Relaxed structures from a DFT study of the coincidence interface of Mo(110) with two sheets of graphene

They can include metastable forms and reference structures, such as a clean host or a free molecule. Learned potentials proposed many of the starting structures, and made any amorphous part.

A slab (C88Mo64), relaxed in r2SCAN+rVV10 with the first 44 atoms held:
152
Lattice="1.8149 10.2666 0 -9.9819 5.1333 0 0 0 24.5485" pbc="T T F"
C 0 0 18.561
C -1.952 2.022 18.561
C -0.577 2.333 18.561
C -4.303 2.722 18.561
C -2.929 3.033 18.561
C -6.655 3.422 18.561
C -5.28 3.733 18.561
C -0.179 3.656 18.561
C -7.631 4.433 18.561
C -2.53 4.356 18.561
C -1.155 4.667 18.561
C -4.881 5.056 18.561
C -3.506 5.367 18.561
C -7.232 5.756 18.561
C -0.756 5.989 18.561
C -5.857 6.067 18.561
C 0.619 6.3 18.561
C -9.583 6.456 18.561
C -3.107 6.689 18.561
C -8.208 6.767 18.561
C -1.732 7 18.561
C -5.458 7.389 18.561
C 1.017 7.622 18.561
C -4.084 7.7 18.561
C -7.81 8.089 18.561
C -1.334 8.322 18.561
C -6.435 8.4 18.561
C 0.041 8.633 18.561
C -3.685 9.022 18.561
C -8.786 9.1 18.561
C -2.31 9.333 18.561
C -6.036 9.722 18.561
C -4.661 10.033 18.561
C 0.44 9.955 18.561
C -8.387 10.422 18.561
C -7.012 10.733 18.561
C -1.911 10.655 18.561
C -0.536 10.967 18.561
C -4.262 11.355 18.561
C -2.887 11.667 18.561
C -6.613 12.055 18.561
C -5.238 12.367 18.561
C -7.59 13.067 18.561
C -7.191 14.389 18.561
Mo -3.081 2.392 6.349
Mo -0.366 2.399 6.346
Mo -6.693 4.948 6.348
Mo -9.435 4.963 6.348
Mo -3.981 4.957 6.348
Mo -1.272 4.965 6.35
Mo -7.601 7.516 6.347
Mo -4.883 7.522 6.351
Mo -2.174 7.529 6.352
Mo 0.551 7.525 6.355
Mo -8.517 10.088 6.351
Mo -5.791 10.089 6.355
Mo -3.073 10.089 6.353
Mo -0.361 10.093 6.352
Mo -6.705 12.657 6.354
Mo -3.974 12.651 6.351
Mo -1.273 1.116 8.476
Mo -4.887 3.664 8.49
Mo -2.175 3.684 8.485
Mo 0.553 3.678 8.462
Mo -8.52 6.238 8.458
Mo -5.787 6.229 8.481
Mo -3.077 6.246 8.493
Mo -0.358 6.245 8.479
Mo -6.694 8.801 8.474
Mo -3.978 8.808 8.495
Mo -1.267 8.807 8.491
Mo 1.453 8.811 8.473
Mo -7.61 11.372 8.472
Mo -4.886 11.37 8.487
Mo -2.172 11.37 8.494
Mo -5.796 13.935 8.47
Mo -3.089 2.399 10.742
Mo -0.351 2.397 10.682
Mo -6.712 4.945 10.694
Mo -9.434 4.955 10.684
Mo -3.978 4.952 10.748
Mo -1.259 4.966 10.71
Mo -7.609 7.521 10.678
Mo -4.867 7.513 10.736
Mo -2.17 7.525 10.742
Mo 0.538 7.524 10.715
Mo -8.516 10.094 10.693
Mo -5.774 10.089 10.723
Mo -3.077 10.091 10.749
Mo -0.381 10.095 10.727
Mo -6.703 12.656 10.707
Mo -3.985 12.651 10.729
Mo -8.523 6.233 12.842
Mo -6.704 8.765 12.838
Mo 1.448 8.84 12.834
Mo -7.607 11.362 12.83
Mo -1.239 1.14 12.852
Mo -4.919 3.69 12.896
Mo -2.122 3.671 12.881
Mo 0.56 3.704 12.856
Mo -5.841 6.214 12.866
Mo -3.088 6.187 12.92
Mo -0.348 6.286 12.912
Mo -4.011 8.741 12.945
Mo -1.246 8.867 12.94
Mo -4.902 11.325 12.937
Mo -2.142 11.439 12.929
Mo -5.803 13.902 12.889
C -0.197 0.173 15.019
C -7.014 7.237 15.025
C -7.608 9.574 15.05
C -1.184 1.172 15.121
C -0.794 2.511 15.079
C -7.804 4.605 15.137
C -8.791 5.611 15.097
C -8.401 6.935 15.089
C -9.39 7.941 15.092
C -6.622 8.58 15.1
C 1.223 9.098 15.109
C -8.996 9.265 15.114
C -7.203 10.914 15.123
C -8.183 11.901 15.119
C -7.775 13.241 15.087
C -1.77 3.515 15.236
C -6.425 4.9 15.18
C 0 5.137 15.157
C -6.032 6.236 15.158
C -4.662 6.549 15.226
C 0.405 6.467 15.165
C -0.167 8.801 15.19
C -5.238 8.883 15.194
C -0.747 11.131 15.205
C -5.81 11.212 15.205
C -5.403 12.543 15.243
C -6.386 13.545 15.158
C -3.528 1.862 15.348
C -3.133 3.2 15.297
C -5.457 3.894 15.335
C -4.097 4.208 15.341
C -1.372 4.843 15.279
C -3.699 5.544 15.342
C -0.575 7.465 15.253
C -4.267 7.888 15.317
C -1.141 9.793 15.316
C -4.833 10.217 15.305
C -2.338 5.852 15.39
C -4.04 12.836 15.427
C -1.939 7.176 15.458
C -2.904 8.178 15.487
C -2.505 9.506 15.517
C -3.472 10.503 15.528
C -3.075 11.83 15.483

A periodic cell (C88Mo96), relaxed in r2SCAN+rVV10 with the first 60 atoms held:
184
Lattice="1.8149 10.2666 0 -9.9819 5.1333 0 1.5075 -0.8407 19.092" pbc="T T T"
Mo -9.499 5.389 1.016
Mo -6.764 5.354 1.004
Mo -7.695 7.94 0.995
Mo -4.967 7.909 1.008
Mo 0.506 7.912 1.029
Mo -8.579 10.474 1.005
Mo -3.177 10.514 1.05
Mo -4.066 13.087 1.027
Mo -3.142 2.764 1.115
Mo -0.452 2.827 1.089
Mo -4.027 5.332 1.087
Mo -1.331 5.383 1.099
Mo -2.245 7.938 1.081
Mo -5.864 10.506 1.083
Mo -0.423 10.473 1.093
Mo -6.772 13.064 1.078
C -5.498 10.75 17.165
C -4.111 11.045 17.205
C -4.919 8.419 17.313
C -3.546 8.715 17.348
C -5.888 9.424 17.328
C -6.464 11.75 17.33
C -3.147 10.044 17.369
C -3.725 12.366 17.416
C -6.062 13.078 17.386
C -4.691 13.373 17.392
C -5.31 7.108 17.59
C -2.59 7.72 17.628
C -6.114 4.421 17.651
C -7.072 5.441 17.746
C -4.351 6.092 17.701
C 2.165 6.325 17.667
C -2.987 6.396 17.735
C 2.966 8.94 17.682
C -7.23 9.131 17.696
C -1.799 10.334 17.738
C -4.199 2.397 17.78
C -4.758 4.753 17.774
C 1.768 4.987 17.816
C -8.437 5.132 17.781
C -6.665 6.781 17.755
C 1.182 7.31 17.837
C -1.21 8.012 17.83
C 0.969 2.34 17.926
C -3.796 3.741 17.926
C -2.412 4.056 17.931
C 0.377 4.678 17.936
C -2.016 5.385 17.932
C -0.22 7.018 17.91
C -7.631 7.792 17.878
C 1.584 8.649 17.865
C -0.809 9.351 17.863
C 0.591 9.646 17.947
C -1.399 11.672 17.907
C 0.573 1.011 17.968
C -1.821 1.718 17.974
C -1.423 3.05 18.043
C -0.022 3.345 18.035
C -0.62 5.68 18.003
C -0.824 0.717 18.055
Mo -7.699 4.082 3.198
Mo -4.984 4.075 3.232
Mo 0.511 4.091 3.224
Mo -8.588 6.645 3.193
Mo -5.867 6.654 3.189
Mo -0.405 6.657 3.227
Mo -6.762 9.216 3.193
Mo -4.049 9.202 3.225
Mo -1.333 9.21 3.229
Mo 1.384 9.22 3.227
Mo -7.678 11.796 3.2
Mo -4.974 11.767 3.213
Mo -2.26 11.769 3.237
Mo -1.327 1.514 3.26
Mo -2.237 4.081 3.272
Mo -3.147 6.648 3.252
Mo 0.49 0.231 5.443
Mo -6.783 5.372 5.437
Mo 1.389 5.366 5.447
Mo -7.679 7.93 5.438
Mo -4.968 7.934 5.441
Mo 0.488 7.933 5.447
Mo -5.874 10.502 5.437
Mo -3.147 10.493 5.447
Mo -6.776 13.065 5.439
Mo -4.053 13.066 5.447
Mo -3.146 2.801 5.466
Mo -0.417 2.796 5.452
Mo -4.056 5.37 5.453
Mo -1.324 5.363 5.461
Mo -2.229 7.924 5.46
Mo -0.428 10.504 5.46
Mo -1.325 1.519 7.686
Mo -7.684 4.085 7.662
Mo -4.96 4.089 7.67
Mo -2.231 4.082 7.696
Mo 0.483 4.081 7.678
Mo -5.864 6.645 7.675
Mo -3.144 6.644 7.679
Mo -0.43 6.642 7.693
Mo -8.603 6.653 7.677
Mo -6.782 9.214 7.662
Mo -4.045 9.216 7.661
Mo -1.326 9.212 7.682
Mo 1.382 9.219 7.672
Mo -7.694 11.789 7.671
Mo -4.956 11.783 7.658
Mo -2.228 11.79 7.685
Mo -5.868 10.502 9.84
Mo 0.492 0.222 9.898
Mo -3.14 2.815 9.924
Mo -4.015 5.347 9.932
Mo -6.784 5.368 9.883
Mo -1.339 5.369 9.949
Mo 1.37 5.365 9.891
Mo -7.702 7.925 9.884
Mo -4.96 7.93 9.855
Mo -2.237 7.93 9.917
Mo 0.481 7.948 9.931
Mo -3.124 10.508 9.88
Mo -0.407 10.499 9.921
Mo -6.781 13.073 9.86
Mo -4.038 13.086 9.875
Mo -0.465 2.812 9.959
Mo -1.296 1.488 12.017
Mo -7.707 4.108 12.048
Mo -4.968 4.061 12.032
Mo -5.881 6.647 12.016
Mo -6.759 9.204 12.003
Mo -4.079 9.259 12.014
Mo -7.665 11.758 12.025
Mo -4.968 11.829 11.993
Mo 0.519 4.101 12.078
Mo -8.602 6.659 12.101
Mo -3.182 6.658 12.088
Mo -0.45 6.651 12.113
Mo -1.355 9.22 12.098
Mo 1.382 9.172 12.098
Mo -2.214 11.777 12.068
Mo -2.16 4.027 12.694
C -6.551 10.451 14.136
C -5.151 10.746 14.141
C -5.952 8.116 14.168
C -4.558 8.42 14.232
C -6.944 9.116 14.245
C -4.16 9.741 14.248
C -4.759 12.075 14.222
C -5.753 13.082 14.193
C 1.653 3.667 14.336
C -7.177 4.15 14.301
C -5.779 4.447 14.316
C -5.374 5.787 14.305
C 1.074 6.009 14.314
C -6.36 6.78 14.283
C -2.775 10.05 14.262
C -7.533 11.459 14.282
C -3.368 12.382 14.266
C -7.146 12.794 14.283
C -4.802 3.459 14.396
C 0.679 4.663 14.412
C -8.162 5.146 14.44
C -3.986 6.091 14.4
C -7.752 6.481 14.407
C -3.579 7.41 14.364
C -2.209 7.712 14.433
C -1.803 9.047 14.431
C -2.38 11.391 14.408
C 1.249 2.335 14.522
C -1.246 6.701 14.515
C 0.114 7.018 14.467
C -3.43 3.754 14.646
C -0.684 4.359 14.642
C -3.025 5.081 14.627
C 0.515 8.354 14.576
C 1.875 8.663 14.552
C -0.449 9.366 14.642
C 0.458 -0.283 14.707
C -1.651 5.371 14.653
C -0.1 2.037 14.838
C -2.461 2.749 14.814
C -1.08 3.039 14.844
C -1.037 11.677 14.754
C -0.501 0.712 14.918
C -0.068 10.685 14.878

A periodic cell (C88Mo95), relaxed in r2SCAN+rVV10 with the first 60 atoms held:
183
Lattice="1.8149 10.2666 0 -9.9819 5.1333 0 1.5075 -0.8407 19.092" pbc="T T T"
Mo -9.499 5.389 1.016
Mo -6.764 5.354 1.004
Mo -7.695 7.94 0.995
Mo -4.967 7.909 1.008
Mo 0.506 7.912 1.029
Mo -8.579 10.474 1.005
Mo -3.177 10.514 1.05
Mo -4.066 13.087 1.027
Mo -3.142 2.764 1.115
Mo -0.452 2.827 1.089
Mo -4.027 5.332 1.087
Mo -1.331 5.383 1.099
Mo -2.245 7.938 1.081
Mo -5.864 10.506 1.083
Mo -0.423 10.473 1.093
Mo -6.772 13.064 1.078
C -5.498 10.75 17.165
C -4.111 11.045 17.205
C -4.919 8.419 17.313
C -3.546 8.715 17.348
C -5.888 9.424 17.328
C -6.464 11.75 17.33
C -3.147 10.044 17.369
C -3.725 12.366 17.416
C -6.062 13.078 17.386
C -4.691 13.373 17.392
C -5.31 7.108 17.59
C -2.59 7.72 17.628
C -6.114 4.421 17.651
C -7.072 5.441 17.746
C -4.351 6.092 17.701
C 2.165 6.325 17.667
C -2.987 6.396 17.735
C 2.966 8.94 17.682
C -7.23 9.131 17.696
C -1.799 10.334 17.738
C -4.199 2.397 17.78
C -4.758 4.753 17.774
C 1.768 4.987 17.816
C -8.437 5.132 17.781
C -6.665 6.781 17.755
C 1.182 7.31 17.837
C -1.21 8.012 17.83
C 0.969 2.34 17.926
C -3.796 3.741 17.926
C -2.412 4.056 17.931
C 0.377 4.678 17.936
C -2.016 5.385 17.932
C -0.22 7.018 17.91
C -7.631 7.792 17.878
C 1.584 8.649 17.865
C -0.809 9.351 17.863
C 0.591 9.646 17.947
C -1.399 11.672 17.907
C 0.573 1.011 17.968
C -1.821 1.718 17.974
C -1.423 3.05 18.043
C -0.022 3.345 18.035
C -0.62 5.68 18.003
C -0.824 0.717 18.055
Mo -7.701 4.08 3.2
Mo -4.984 4.078 3.233
Mo 0.511 4.088 3.226
Mo -8.586 6.644 3.193
Mo -5.87 6.657 3.19
Mo -0.402 6.658 3.229
Mo -6.759 9.22 3.194
Mo -4.047 9.204 3.224
Mo -1.331 9.211 3.235
Mo 1.385 9.22 3.226
Mo -7.68 11.796 3.206
Mo -4.971 11.769 3.216
Mo -2.258 11.77 3.241
Mo -1.326 1.513 3.258
Mo -2.235 4.083 3.267
Mo -3.146 6.651 3.251
Mo 0.486 0.232 5.445
Mo -0.413 2.801 5.447
Mo -6.78 5.375 5.441
Mo -4.055 5.368 5.446
Mo 1.402 5.372 5.45
Mo -7.677 7.933 5.442
Mo -4.958 7.936 5.446
Mo -5.866 10.499 5.439
Mo -6.775 13.069 5.441
Mo -3.145 2.797 5.46
Mo -1.322 5.371 5.459
Mo -2.226 7.931 5.462
Mo 0.488 7.939 5.456
Mo -3.144 10.495 5.454
Mo -0.425 10.5 5.465
Mo -4.062 13.068 5.451
Mo -1.331 1.506 7.69
Mo -7.687 4.091 7.671
Mo -4.954 4.089 7.664
Mo -2.229 4.085 7.687
Mo 0.486 4.087 7.676
Mo -8.595 6.658 7.674
Mo -5.859 6.654 7.667
Mo -3.13 6.66 7.687
Mo -0.409 6.657 7.692
Mo -6.776 9.226 7.672
Mo -4.045 9.216 7.671
Mo -1.325 9.218 7.701
Mo 1.395 9.218 7.678
Mo -7.685 11.793 7.673
Mo -4.952 11.782 7.665
Mo -2.238 11.783 7.68
Mo 0.472 0.257 9.913
Mo -3.119 2.807 9.89
Mo -0.392 2.824 9.924
Mo -6.775 5.375 9.874
Mo -4.065 5.365 9.9
Mo -1.337 5.373 9.911
Mo 1.368 5.382 9.914
Mo -7.668 7.941 9.883
Mo -4.948 7.932 9.881
Mo -2.215 7.911 9.939
Mo 0.45 7.946 9.949
Mo -5.86 10.501 9.869
Mo -3.089 10.498 9.917
Mo -0.406 10.519 9.934
Mo -6.78 13.072 9.869
Mo -4.024 13.072 9.876
Mo -7.665 4.091 11.988
Mo -2.239 4.079 11.997
Mo 0.494 4.134 12.044
Mo -4.042 9.169 12.011
Mo -6.77 9.255 12.036
Mo -7.656 11.828 12.041
Mo -4.949 11.77 11.987
Mo -1.303 1.624 12.131
Mo -4.94 4.023 12.055
Mo -5.876 6.649 12.076
Mo -3.185 6.571 12.061
Mo -8.561 6.679 12.094
Mo 1.454 9.271 12.071
Mo -2.22 11.741 12.125
Mo -0.45 6.663 12.27
C -2.606 9.043 13.946
C 0.16 9.681 14.004
C -1.617 8.012 14.073
C -0.256 8.335 14.087
C -2.19 10.388 14.062
C -0.824 10.729 14.07
C -7.522 5.486 14.236
C -4.36 7.399 14.24
C -3.965 8.75 14.216
C -4.946 9.743 14.209
C -4.544 11.087 14.218
C -3.156 11.396 14.248
C -5.521 12.075 14.237
C -5.105 13.417 14.204
C 0.093 1.061 14.333
C -7.914 4.145 14.258
C -6.13 5.78 14.324
C -5.745 7.109 14.335
C 0.708 7.318 14.307
C 2.092 7.635 14.261
C -6.737 8.114 14.297
C 2.491 8.978 14.264
C -6.337 9.442 14.285
C 1.513 9.972 14.278
C -7.337 10.437 14.296
C -6.914 11.775 14.268
C 1.474 1.353 14.384
C -5.54 3.454 14.398
C -2.012 6.712 14.433
C -8.125 7.822 14.409
C -4.557 2.446 14.462
C -5.143 4.775 14.481
C -3.385 6.406 14.462
C -2.243 1.737 14.55
C -0.879 2.046 14.626
C 1.288 5.008 14.614
C 0.313 6.019 14.626
C 0.885 3.687 14.668
C -3.781 5.075 14.657
C -3.211 2.737 14.753
C -0.478 3.376 14.837
C -1.054 5.719 14.75
C -2.819 4.069 14.856
C -1.447 4.389 14.918

A periodic cell (C88Mo95), relaxed in r2SCAN+rVV10 with the first 60 atoms held:
183
Lattice="1.8149 10.2666 0 -9.9819 5.1333 0 1.5075 -0.8407 19.092" pbc="T T T"
Mo -9.499 5.389 1.016
Mo -6.764 5.354 1.004
Mo -7.695 7.94 0.995
Mo -4.967 7.909 1.008
Mo 0.506 7.912 1.029
Mo -8.579 10.474 1.005
Mo -3.177 10.514 1.05
Mo -4.066 13.087 1.027
Mo -3.142 2.764 1.115
Mo -0.452 2.827 1.089
Mo -4.027 5.332 1.087
Mo -1.331 5.383 1.099
Mo -2.245 7.938 1.081
Mo -5.864 10.506 1.083
Mo -0.423 10.473 1.093
Mo -6.772 13.064 1.078
C -5.498 10.75 17.165
C -4.111 11.045 17.205
C -4.919 8.419 17.313
C -3.546 8.715 17.348
C -5.888 9.424 17.328
C -6.464 11.75 17.33
C -3.147 10.044 17.369
C -3.725 12.366 17.416
C -6.062 13.078 17.386
C -4.691 13.373 17.392
C -5.31 7.108 17.59
C -2.59 7.72 17.628
C -6.114 4.421 17.651
C -7.072 5.441 17.746
C -4.351 6.092 17.701
C 2.165 6.325 17.667
C -2.987 6.396 17.735
C 2.966 8.94 17.682
C -7.23 9.131 17.696
C -1.799 10.334 17.738
C -4.199 2.397 17.78
C -4.758 4.753 17.774
C 1.768 4.987 17.816
C -8.437 5.132 17.781
C -6.665 6.781 17.755
C 1.182 7.31 17.837
C -1.21 8.012 17.83
C 0.969 2.34 17.926
C -3.796 3.741 17.926
C -2.412 4.056 17.931
C 0.377 4.678 17.936
C -2.016 5.385 17.932
C -0.22 7.018 17.91
C -7.631 7.792 17.878
C 1.584 8.649 17.865
C -0.809 9.351 17.863
C 0.591 9.646 17.947
C -1.399 11.672 17.907
C 0.573 1.011 17.968
C -1.821 1.718 17.974
C -1.423 3.05 18.043
C -0.022 3.345 18.035
C -0.62 5.68 18.003
C -0.824 0.717 18.055
Mo -7.704 4.081 3.2
Mo -4.987 4.076 3.232
Mo 0.508 4.09 3.226
Mo -8.59 6.643 3.196
Mo -5.874 6.655 3.19
Mo -0.407 6.658 3.229
Mo -6.767 9.218 3.192
Mo -4.054 9.2 3.225
Mo -1.335 9.211 3.233
Mo 1.382 9.22 3.22
Mo -7.682 11.795 3.202
Mo -4.976 11.766 3.213
Mo -2.264 11.769 3.238
Mo -1.329 1.515 3.259
Mo -2.238 4.083 3.272
Mo -3.15 6.648 3.253
Mo 0.479 0.233 5.444
Mo -6.786 5.372 5.443
Mo -4.066 5.369 5.449
Mo -7.687 7.932 5.443
Mo -4.976 7.937 5.44
Mo -5.884 10.501 5.441
Mo -6.786 13.07 5.437
Mo -4.067 13.066 5.448
Mo -3.151 2.797 5.461
Mo -0.418 2.797 5.456
Mo -1.326 5.359 5.461
Mo 1.386 5.363 5.452
Mo -2.24 7.922 5.458
Mo 0.483 7.929 5.452
Mo -3.156 10.495 5.452
Mo -0.431 10.496 5.455
Mo -1.327 1.529 7.689
Mo -7.7 4.088 7.663
Mo -4.969 4.085 7.67
Mo -2.242 4.083 7.679
Mo 0.48 4.084 7.702
Mo -3.147 6.641 7.672
Mo -0.434 6.643 7.691
Mo -8.595 6.655 7.678
Mo -5.885 6.654 7.67
Mo -6.791 9.217 7.672
Mo -4.06 9.209 7.664
Mo -1.332 9.214 7.674
Mo 1.381 9.219 7.685
Mo -7.703 11.777 7.682
Mo -4.98 11.784 7.662
Mo -2.239 11.781 7.675
Mo 0.459 0.239 9.899
Mo -3.137 2.796 9.898
Mo -0.435 2.785 9.943
Mo -6.811 5.375 9.887
Mo -4.054 5.365 9.876
Mo 1.367 5.39 9.931
Mo -7.742 7.939 9.93
Mo -4.982 7.926 9.867
Mo -2.219 7.92 9.908
Mo 0.484 7.938 9.904
Mo -5.889 10.501 9.865
Mo -3.16 10.497 9.87
Mo -0.452 10.487 9.918
Mo -6.772 13.082 9.892
Mo -4.059 13.073 9.867
Mo -1.299 5.359 9.952
Mo -4.981 4.096 12.001
Mo -3.179 6.61 12.038
Mo -5.889 6.674 12.018
Mo -4.07 9.183 12.005
Mo 1.382 9.233 12.006
Mo -6.789 9.274 12.018
Mo -4.955 11.782 12.034
Mo -7.648 11.876 12.037
Mo -1.37 1.425 12.102
Mo -2.29 4.029 12.074
Mo -7.705 4.141 12.059
Mo -1.343 9.172 12.053
Mo -2.268 11.77 12.074
Mo -8.614 6.697 12.184
Mo -0.4 6.64 12.257
C -0.985 3.7 14.025
C 1.782 4.334 13.964
C 0.003 2.664 14.124
C 1.366 2.996 14.112
C -0.569 5.042 14.108
C 0.79 5.362 14.08
C -5.1 2.771 14.197
C -5.699 5.106 14.246
C -3.472 8.082 14.23
C -5.861 8.778 14.229
C -4.47 9.08 14.235
C -6.841 9.768 14.218
C -4.07 10.41 14.176
C -6.446 11.119 14.179
C -4.681 12.746 14.239
C -2.734 2.061 14.317
C -2.341 3.413 14.294
C -4.707 4.107 14.273
C -3.317 4.407 14.285
C -2.92 5.75 14.281
C -1.534 6.06 14.306
C -5.286 6.446 14.29
C -3.893 6.744 14.282
C -7.648 7.126 14.317
C -6.262 7.436 14.273
C -2.677 10.7 14.285
C -5.062 11.417 14.255
C -2.301 12.034 14.336
C -7.08 4.802 14.424
C 1.188 6.667 14.409
C -7.425 12.113 14.388
C -5.665 13.75 14.422
C -8.059 5.813 14.529
C -2.104 8.382 14.494
C -1.703 9.699 14.541
C -7.034 13.451 14.545
C -1.762 1.073 14.586
C -0.396 1.384 14.562
C -1.132 7.367 14.559
C 0.231 7.664 14.701
C -0.346 10.006 14.743
C 0.57 0.383 14.767
C 0.621 8.994 14.839
C 1.99 9.316 14.794

A periodic cell (C88Mo95), relaxed in r2SCAN+rVV10 with the first 60 atoms held:
183
Lattice="1.8149 10.2666 0 -9.9819 5.1333 0 1.5075 -0.8407 19.092" pbc="T T T"
Mo -9.499 5.389 1.016
Mo -6.764 5.354 1.004
Mo -7.695 7.94 0.995
Mo -4.967 7.909 1.008
Mo 0.506 7.912 1.029
Mo -8.579 10.474 1.005
Mo -3.177 10.514 1.05
Mo -4.066 13.087 1.027
Mo -3.142 2.764 1.115
Mo -0.452 2.827 1.089
Mo -4.027 5.332 1.087
Mo -1.331 5.383 1.099
Mo -2.245 7.938 1.081
Mo -5.864 10.506 1.083
Mo -0.423 10.473 1.093
Mo -6.772 13.064 1.078
C -5.498 10.75 17.165
C -4.111 11.045 17.205
C -4.919 8.419 17.313
C -3.546 8.715 17.348
C -5.888 9.424 17.328
C -6.464 11.75 17.33
C -3.147 10.044 17.369
C -3.725 12.366 17.416
C -6.062 13.078 17.386
C -4.691 13.373 17.392
C -5.31 7.108 17.59
C -2.59 7.72 17.628
C -6.114 4.421 17.651
C -7.072 5.441 17.746
C -4.351 6.092 17.701
C 2.165 6.325 17.667
C -2.987 6.396 17.735
C 2.966 8.94 17.682
C -7.23 9.131 17.696
C -1.799 10.334 17.738
C -4.199 2.397 17.78
C -4.758 4.753 17.774
C 1.768 4.987 17.816
C -8.437 5.132 17.781
C -6.665 6.781 17.755
C 1.182 7.31 17.837
C -1.21 8.012 17.83
C 0.969 2.34 17.926
C -3.796 3.741 17.926
C -2.412 4.056 17.931
C 0.377 4.678 17.936
C -2.016 5.385 17.932
C -0.22 7.018 17.91
C -7.631 7.792 17.878
C 1.584 8.649 17.865
C -0.809 9.351 17.863
C 0.591 9.646 17.947
C -1.399 11.672 17.907
C 0.573 1.011 17.968
C -1.821 1.718 17.974
C -1.423 3.05 18.043
C -0.022 3.345 18.035
C -0.62 5.68 18.003
C -0.824 0.717 18.055
Mo -7.698 4.086 3.197
Mo -4.984 4.079 3.234
Mo 0.512 4.094 3.224
Mo -8.585 6.648 3.195
Mo -5.868 6.659 3.192
Mo -0.402 6.661 3.226
Mo -6.758 9.221 3.193
Mo -4.049 9.205 3.22
Mo -1.333 9.213 3.23
Mo 1.385 9.226 3.225
Mo -7.677 11.799 3.204
Mo -4.972 11.771 3.211
Mo -2.261 11.772 3.24
Mo -1.326 1.518 3.262
Mo -2.236 4.086 3.274
Mo -3.148 6.651 3.254
Mo 0.497 0.233 5.447
Mo 1.399 5.369 5.445
Mo -7.674 7.933 5.44
Mo -4.964 7.939 5.449
Mo 0.487 7.943 5.446
Mo -5.865 10.5 5.437
Mo -3.149 10.509 5.45
Mo -6.767 13.069 5.434
Mo -3.15 2.814 5.464
Mo -0.407 2.8 5.452
Mo -6.774 5.379 5.451
Mo -4.061 5.381 5.456
Mo -1.324 5.37 5.456
Mo -2.237 7.938 5.454
Mo -0.426 10.513 5.458
Mo -4.059 13.081 5.454
Mo -1.328 1.539 7.675
Mo -7.667 4.106 7.688
Mo -4.952 4.102 7.693
Mo -2.236 4.097 7.681
Mo 0.497 4.085 7.672
Mo -8.576 6.66 7.683
Mo -5.867 6.662 7.696
Mo -3.142 6.652 7.678
Mo -0.42 6.659 7.671
Mo -6.771 9.221 7.671
Mo -4.057 9.215 7.677
Mo -1.337 9.234 7.672
Mo 1.405 9.232 7.66
Mo -7.671 11.792 7.652
Mo -4.954 11.794 7.68
Mo -2.242 11.803 7.678
Mo 0.491 0.253 9.88
Mo -3.159 2.84 9.934
Mo -0.414 2.808 9.906
Mo -6.745 5.365 9.949
Mo -4.071 5.399 9.941
Mo -1.331 5.373 9.884
Mo 1.413 5.358 9.875
Mo -7.639 7.93 9.93
Mo 0.489 7.947 9.852
Mo -4.951 7.952 9.912
Mo -2.244 7.961 9.893
Mo -5.851 10.508 9.867
Mo -3.126 10.548 9.905
Mo -0.404 10.532 9.879
Mo -6.781 13.067 9.87
Mo -4.052 13.1 9.917
Mo -7.759 4.047 12.01
Mo 0.493 4.077 12.038
Mo -0.399 6.662 11.982
Mo -1.283 9.232 12.038
Mo 1.369 9.23 12.043
Mo -4.004 9.317 12.04
Mo -7.684 11.75 12.01
Mo -4.982 11.813 12.025
Mo -2.22 11.806 12.04
Mo -1.334 1.561 12.082
Mo -2.198 4.134 12.086
Mo -8.576 6.608 12.07
Mo -3.078 6.71 12.07
Mo -6.744 9.186 12.135
Mo -4.984 4.101 12.307
C -7.093 6.535 13.995
C -4.317 7.154 14.023
C -5.309 8.18 14.045
C -6.094 5.526 14.099
C -4.73 5.821 14.123
C -6.673 7.872 14.09
C 1.134 -0.229 14.243
C 0.388 5.769 14.237
C -0.205 8.109 14.206
C -2.558 8.8 14.234
C 0.553 2.102 14.337
C 0.955 3.441 14.33
C -6.488 4.21 14.301
C -0.02 4.431 14.338
C -2.381 5.123 14.347
C 1.772 6.079 14.316
C -8.447 6.244 14.297
C -1.984 6.462 14.28
C -0.598 6.768 14.264
C 2.169 7.402 14.317
C -2.96 7.452 14.257
C 1.18 8.41 14.283
C -7.641 8.878 14.285
C -1.189 9.112 14.325
C -4.893 9.49 14.314
C 1.567 9.735 14.33
C -3.534 9.799 14.35
C -6.439 12.835 14.312
C -6.05 14.172 14.31
C -0.836 1.801 14.424
C -1.41 4.13 14.406
C -3.762 4.812 14.364
C -7.227 10.201 14.352
C -0.799 10.448 14.411
C -5.863 10.501 14.395
C 0.581 10.742 14.385
C -5.459 11.829 14.387
C -4.101 12.138 14.447
C -1.824 2.799 14.514
C -5.516 3.211 14.49
C -3.129 11.137 14.467
C -4.155 3.511 14.644
C -1.772 11.45 14.583
C -3.183 2.506 14.732
